Relaxed structures from a DFT study of CH3NCH2 adsorbed on Si/Ti-terminated Ti5Si3(0001)

They can include metastable forms and reference structures, such as a clean host or a free molecule. Learned potentials proposed many of the starting structures, and made any amorphous part.

A slab (C2H5NSi36Ti54, net moment 1.2 μB), relaxed in rev-vdW-DF2 with the first 48 atoms held:
98
Lattice="12.894 0 0 -6.447 11.1665 0 0 0 25" pbc="T T F"
Si 6.447 0.807 6
Si 2.525 1.458 6
Si 10.369 1.458 6
Ti 0 1.858 6
Ti 4.838 2.793 6
Ti 8.056 2.793 6
Si 0 4.529 6
Si 3.922 5.18 6
Si 8.972 5.18 6
Ti 6.447 5.58 6
Ti -1.609 6.515 6
Ti 1.609 6.515 6
Si 6.447 8.251 6
Si -2.525 8.902 6
Si 2.525 8.902 6
Ti 0 9.303 6
Ti -4.838 10.237 6
Ti 4.838 10.237 6
Ti 4.298 0 7.276
Ti 8.596 0 7.276
Ti -2.149 3.722 7.276
Ti 2.149 3.722 7.276
Ti -4.298 7.444 7.276
Ti 4.298 7.444 7.276
Ti 1.609 0.929 8.552
Ti 11.285 0.929 8.552
Ti 6.447 1.864 8.552
Si 3.922 2.264 8.552
Si 8.972 2.264 8.552
Si 0 2.915 8.552
Ti 4.838 4.651 8.552
Ti 8.056 4.651 8.552
Ti 0 5.586 8.552
Si -2.525 5.987 8.552
Si 2.525 5.987 8.552
Si 6.447 6.637 8.552
Ti -1.609 8.373 8.552
Ti 1.609 8.373 8.552
Ti 6.447 9.308 8.552
Si -3.922 9.709 8.552
Si 3.922 9.709 8.552
Si 0 10.36 8.552
Ti 4.298 0 9.829
Ti 8.596 0 9.829
Ti -2.149 3.722 9.829
Ti 2.149 3.722 9.829
Ti -4.298 7.444 9.829
Ti 4.298 7.444 9.829
Ti 8.03 2.798 11.042
Ti 6.437 5.549 11.024
Si 6.452 0.756 11.112
Si 2.552 1.476 11.097
Si 10.33 1.473 11.111
Ti -0.01 1.823 11.08
Ti 4.895 2.821 11.131
Si 0.002 4.488 11.099
Si 3.889 5.205 11.093
Si 8.989 5.189 11.12
Ti -1.584 6.521 11.089
Ti 1.577 6.525 11.086
Si 6.442 8.198 11.131
Si -2.549 8.912 11.079
Si 2.538 8.911 11.068
Ti -0.004 9.259 11.07
Ti -4.868 10.241 11.084
Ti 4.86 10.246 11.084
Ti -2.144 3.741 12.54
Ti 2.159 3.725 12.549
Ti -4.245 7.447 12.531
Ti 4.226 7.478 12.533
Ti -2.163 11.141 12.517
Ti 2.15 11.108 12.53
Ti 7.838 4.519 13.445
Ti 1.601 0.916 13.454
Ti 11.309 0.914 13.465
Ti 6.49 1.862 13.506
Ti 4.859 4.725 13.49
Ti -0.022 5.558 13.477
Si 6.442 6.72 13.487
Ti -1.624 8.359 13.463
Ti 1.598 8.372 13.458
Ti 6.442 9.354 13.475
Si 3.936 2.239 13.649
Si 8.998 2.227 13.584
Si 0.002 2.878 13.675
Si -2.524 5.98 13.702
Si 2.479 6.001 13.689
Si -3.957 9.721 13.698
Si 3.954 9.734 13.724
Si -0.011 10.318 13.656
N 6.188 3.764 14.803
C 5.298 2.666 15.158
H 5.895 1.714 15.45
H 7.852 4.902 15.589
C 7.016 4.231 15.924
H 4.697 2.853 16.062
H 7.47 3.387 16.467
H 6.428 4.86 16.613

A slab (C2H5NSi36Ti54, net moment 3 μB), relaxed in rev-vdW-DF2 with the first 48 atoms held:
98
Lattice="12.894 0 0 -6.447 11.1665 0 0 0 25" pbc="T T F"
Si 6.447 0.807 6
Si 2.525 1.458 6
Si 10.369 1.458 6
Ti 0 1.858 6
Ti 4.838 2.793 6
Ti 8.056 2.793 6
Si 0 4.529 6
Si 3.922 5.18 6
Si 8.972 5.18 6
Ti 6.447 5.58 6
Ti -1.609 6.515 6
Ti 1.609 6.515 6
Si 6.447 8.251 6
Si -2.525 8.902 6
Si 2.525 8.902 6
Ti 0 9.303 6
Ti -4.838 10.237 6
Ti 4.838 10.237 6
Ti 4.298 0 7.276
Ti 8.596 0 7.276
Ti -2.149 3.722 7.276
Ti 2.149 3.722 7.276
Ti -4.298 7.444 7.276
Ti 4.298 7.444 7.276
Ti 1.609 0.929 8.552
Ti 11.285 0.929 8.552
Ti 6.447 1.864 8.552
Si 3.922 2.264 8.552
Si 8.972 2.264 8.552
Si 0 2.915 8.552
Ti 4.838 4.651 8.552
Ti 8.056 4.651 8.552
Ti 0 5.586 8.552
Si -2.525 5.987 8.552
Si 2.525 5.987 8.552
Si 6.447 6.637 8.552
Ti -1.609 8.373 8.552
Ti 1.609 8.373 8.552
Ti 6.447 9.308 8.552
Si -3.922 9.709 8.552
Si 3.922 9.709 8.552
Si 0 10.36 8.552
Ti 4.298 0 9.829
Ti 8.596 0 9.829
Ti -2.149 3.722 9.829
Ti 2.149 3.722 9.829
Ti -4.298 7.444 9.829
Ti 4.298 7.444 9.829
Ti 0 1.827 11.034
Si 6.447 0.773 11.086
Si 2.553 1.475 11.102
Si 10.34 1.476 11.103
Ti 4.867 2.804 11.085
Ti 8.026 2.804 11.084
Si 0 4.484 11.118
Si 3.899 5.187 11.078
Si 8.994 5.186 11.077
Ti 6.447 5.536 11.084
Ti -1.587 6.532 11.087
Ti 1.587 6.531 11.085
Si 6.447 8.205 11.133
Si -2.575 8.932 11.133
Si 2.574 8.932 11.133
Ti 0 9.268 11.078
Ti -4.872 10.264 11.052
Ti 4.872 10.264 11.054
Ti 4.316 0.042 12.541
Ti 8.578 0.04 12.541
Ti 2.19 3.72 12.538
Ti 10.705 3.722 12.538
Ti 4.303 7.376 12.534
Ti 8.591 7.375 12.535
Ti 1.516 0.877 13.463
Ti 11.377 0.878 13.462
Ti 6.447 1.851 13.471
Ti 4.814 4.651 13.473
Ti 8.08 4.651 13.473
Ti 0 5.6 13.473
Ti -1.585 8.359 13.479
Ti 1.584 8.358 13.478
Si -3.867 9.665 13.522
Si 3.867 9.665 13.523
Si 0 2.948 13.55
Ti 6.447 9.361 13.647
Si 3.942 2.277 13.708
Si 8.953 2.276 13.705
Si -2.484 5.998 13.709
Si 2.484 5.997 13.707
Si 6.447 6.581 13.689
Si 0 10.327 13.685
C -0.001 0.014 15.062
H 0.894 0.564 15.5
H 11.998 0.565 15.498
N 6.444 9.806 15.471
C 6.438 9.462 16.865
H 6.44 8.369 16.976
H -5.565 9.875 17.376
H 5.541 9.872 17.368

A slab (C2H5NSi36Ti54, net moment 1.3 μB), relaxed in rev-vdW-DF2 with the first 48 atoms held:
98
Lattice="12.894 0 0 -6.447 11.1665 0 0 0 25" pbc="T T F"
Si 6.447 0.807 6
Si 2.525 1.458 6
Si 10.369 1.458 6
Ti 0 1.858 6
Ti 4.838 2.793 6
Ti 8.056 2.793 6
Si 0 4.529 6
Si 3.922 5.18 6
Si 8.972 5.18 6
Ti 6.447 5.58 6
Ti -1.609 6.515 6
Ti 1.609 6.515 6
Si 6.447 8.251 6
Si -2.525 8.902 6
Si 2.525 8.902 6
Ti 0 9.303 6
Ti -4.838 10.237 6
Ti 4.838 10.237 6
Ti 4.298 0 7.276
Ti 8.596 0 7.276
Ti -2.149 3.722 7.276
Ti 2.149 3.722 7.276
Ti -4.298 7.444 7.276
Ti 4.298 7.444 7.276
Ti 1.609 0.929 8.552
Ti 11.285 0.929 8.552
Ti 6.447 1.864 8.552
Si 3.922 2.264 8.552
Si 8.972 2.264 8.552
Si 0 2.915 8.552
Ti 4.838 4.651 8.552
Ti 8.056 4.651 8.552
Ti 0 5.586 8.552
Si -2.525 5.987 8.552
Si 2.525 5.987 8.552
Si 6.447 6.637 8.552
Ti -1.609 8.373 8.552
Ti 1.609 8.373 8.552
Ti 6.447 9.308 8.552
Si -3.922 9.709 8.552
Si 3.922 9.709 8.552
Si 0 10.36 8.552
Ti 4.298 0 9.829
Ti 8.596 0 9.829
Ti -2.149 3.722 9.829
Ti 2.149 3.722 9.829
Ti -4.298 7.444 9.829
Ti 4.298 7.444 9.829
Ti -1.588 6.532 11.043
Ti 1.586 6.537 11.034
Si 6.453 0.774 11.102
Si 2.544 1.475 11.08
Si 10.327 1.475 11.104
Ti -0.011 1.832 11.085
Ti 4.857 2.814 11.089
Ti 8.029 2.82 11.076
Si 0 4.506 11.13
Si 3.883 5.205 11.12
Si 9.002 5.204 11.106
Ti 6.443 5.556 11.081
Si 6.446 8.231 11.073
Si -2.576 8.926 11.102
Si 2.562 8.923 11.063
Ti -4.878 10.264 11.068
Ti 4.863 10.26 11.089
Ti -0.006 9.251 11.161
Ti 4.291 0.025 12.513
Ti -2.146 3.714 12.54
Ti 2.136 3.685 12.538
Ti 4.339 7.482 12.531
Ti 8.548 7.46 12.535
Ti 2.14 11.131 12.565
Ti 1.677 8.312 13.415
Ti 1.6 0.947 13.457
Ti 11.272 0.955 13.476
Ti 6.435 1.859 13.463
Ti 4.864 4.634 13.471
Ti 8.039 4.639 13.465
Ti -0.002 5.832 13.467
Ti -1.616 8.338 13.486
Ti 6.454 9.312 13.461
Si -2.556 5.988 13.611
Si 2.571 5.956 13.551
Si -3.951 9.736 13.641
Si 3.949 2.284 13.703
Si 8.935 2.272 13.666
Si -0.008 2.921 13.684
Si 6.444 6.593 13.709
Si 3.969 9.736 13.706
Si -0.042 10.364 13.73
C 0.182 7.877 15.061
N -0.614 9.101 15.097
H 1.255 8.109 15.382
H -0.154 7.149 15.824
H -1.7 10.486 16.239
C -1.044 9.618 16.399
H -1.604 8.841 16.944
H -0.174 9.925 17.006

A slab (C2H5NSi36Ti54, net moment 1.7 μB), relaxed in rev-vdW-DF2 with the first 48 atoms held:
98
Lattice="12.894 0 0 -6.447 11.1665 0 0 0 25" pbc="T T F"
Si 6.447 0.807 6
Si 2.525 1.458 6
Si 10.369 1.458 6
Ti 0 1.858 6
Ti 4.838 2.793 6
Ti 8.056 2.793 6
Si 0 4.529 6
Si 3.922 5.18 6
Si 8.972 5.18 6
Ti 6.447 5.58 6
Ti -1.609 6.515 6
Ti 1.609 6.515 6
Si 6.447 8.251 6
Si -2.525 8.902 6
Si 2.525 8.902 6
Ti 0 9.303 6
Ti -4.838 10.237 6
Ti 4.838 10.237 6
Ti 4.298 0 7.276
Ti 8.596 0 7.276
Ti -2.149 3.722 7.276
Ti 2.149 3.722 7.276
Ti -4.298 7.444 7.276
Ti 4.298 7.444 7.276
Ti 1.609 0.929 8.552
Ti 11.285 0.929 8.552
Ti 6.447 1.864 8.552
Si 3.922 2.264 8.552
Si 8.972 2.264 8.552
Si 0 2.915 8.552
Ti 4.838 4.651 8.552
Ti 8.056 4.651 8.552
Ti 0 5.586 8.552
Si -2.525 5.987 8.552
Si 2.525 5.987 8.552
Si 6.447 6.637 8.552
Ti -1.609 8.373 8.552
Ti 1.609 8.373 8.552
Ti 6.447 9.308 8.552
Si -3.922 9.709 8.552
Si 3.922 9.709 8.552
Si 0 10.36 8.552
Ti 4.298 0 9.829
Ti 8.596 0 9.829
Ti -2.149 3.722 9.829
Ti 2.149 3.722 9.829
Ti -4.298 7.444 9.829
Ti 4.298 7.444 9.829
Ti 4.864 2.796 11.02
Ti 6.455 5.529 11.024
Si 6.449 0.769 11.08
Si 2.57 1.483 11.144
Si 10.333 1.482 11.103
Ti 0.003 1.823 11.096
Ti 8.013 2.815 11.072
Si -0.004 4.503 11.079
Si 3.9 5.193 11.141
Si 9.004 5.194 11.132
Ti -1.578 6.532 11.079
Ti 1.581 6.534 11.086
Si 6.449 8.194 11.149
Si -2.54 8.916 11.069
Si 2.542 8.924 11.076
Ti 0.002 9.267 11.074
Ti -4.858 10.251 11.07
Ti 4.864 10.253 11.088
Ti -2.121 3.727 12.545
Ti 2.081 3.763 12.544
Ti -4.216 7.472 12.531
Ti 4.216 7.494 12.534
Ti -2.122 11.115 12.533
Ti 2.146 11.159 12.536
Ti 6.398 1.889 13.443
Si 6.435 6.812 13.384
Ti 1.568 0.904 13.479
Ti 11.243 0.96 13.498
Si 3.825 2.231 13.46
Ti 5.053 4.566 13.549
Ti 0.026 5.574 13.473
Ti -1.596 8.377 13.458
Ti 1.625 8.37 13.469
Ti 6.452 9.415 13.454
Si 8.923 2.306 13.617
Ti 8.042 4.722 13.597
Si -0.01 2.869 13.728
Si -2.476 5.996 13.688
Si 2.535 5.985 13.704
Si -3.942 9.736 13.706
Si 3.95 9.755 13.717
Si 0.016 10.33 13.686
N 6.6 4.555 15.122
C 5.911 3.332 15.207
H 6.581 2.439 15.418
H 5.098 3.315 15.958
H 6.972 6.401 16.102
C 6.553 5.409 16.323
H 5.516 5.54 16.681
H 7.143 4.942 17.13
